Hexagonal Y3Sc3CuSi2 from first principles

Y3Sc3CuSi2 was built from Y3Sc3RhSi2 (P-62m; itself a constructed crystal) by replacing Rh by Cu.

How was it computed?
We optimised the atoms and lattice with plane-wave PBEsol, keeping the symmetry. We then ran the hybrid HSE06 on the result. For comparison we relaxed it with the machine-learned potential PET-MAD-S 1.6 and r2SCAN.

Computing times, on virtual CPUs of a shared AMD EPYC server
Method | k-points | One run
PBEsol | 5×5×8 | 27 s on 1 CPU
r2SCAN | 5×5×8 | 57 s on 1 CPU
HSE06 | 5×5×8 | 67 s on 6 CPUs
HSE12 | 5×5×8 | 81 s on 6 CPUs
PET-MAD-S 1.6 | n/a | under 1 s on 1 CPU
One run is the wall time to compute the 9-atom cell from scratch, at fixed geometry with those k-points, plus any analysis of its bands, orbitals and charges, which differs between methods.

HSE06 tends to make a metal's bands too wide and its moments too large, so a GGA is often nearer to measurement. The density of states is a broadened average over interpolated bands, and can be 20% or more from the value at the Fermi level itself. A review of the runs doubts the density of states from PBEsol, as the average over energy may be far from the value at the Fermi level itself, and can even change the other way.

Where are the atoms?
The crystal is hexagonal (P-62m). Its primitive cell in extended XYZ format, in Å:
9
Lattice="7.396 0 0 -3.698 6.4051 0 0 0 4.1345" pbc="T T T"
Si 0 4.27 2.067
Si 3.698 2.135 2.067
Sc 5.499 0 2.067
Sc 0.949 1.643 2.067
Sc -2.749 4.762 2.067
Y 2.973 0 0
Y 2.212 3.831 0
Y -1.486 2.574 0
Cu 0 0 0

What does the calculation predict?
Property | PBEsol | HSE06 | PET-MAD-S 1.6 | r2SCAN
Formation energy (eV/atom) | −0.493 | n/a | −0.527 | −0.515
Volume per atom (Å³) | 21.76 | n/a | 22.66 | 22.61
Bulk modulus (GPa) | 77 | n/a | 69 | n/a
Density of states at E_F (states/eV per atom) | 1.53 | 1.08 | n/a | 1.36
Shear modulus (GPa) | 34 | n/a | 32 | n/a
Debye temperature from elasticity (K) | 332 | n/a | 325 | n/a

It has no band gap in PBEsol, and the states at the Fermi level are mainly Sc d and Y d. It has none in HSE06 or HSE12 either.

What is known of its stability?
At 0 K, PBEsol finds no imaginary vibration in a supercell of 108 atoms, though PET-MAD-S 1.6 finds a vibration that is very soft or unstable.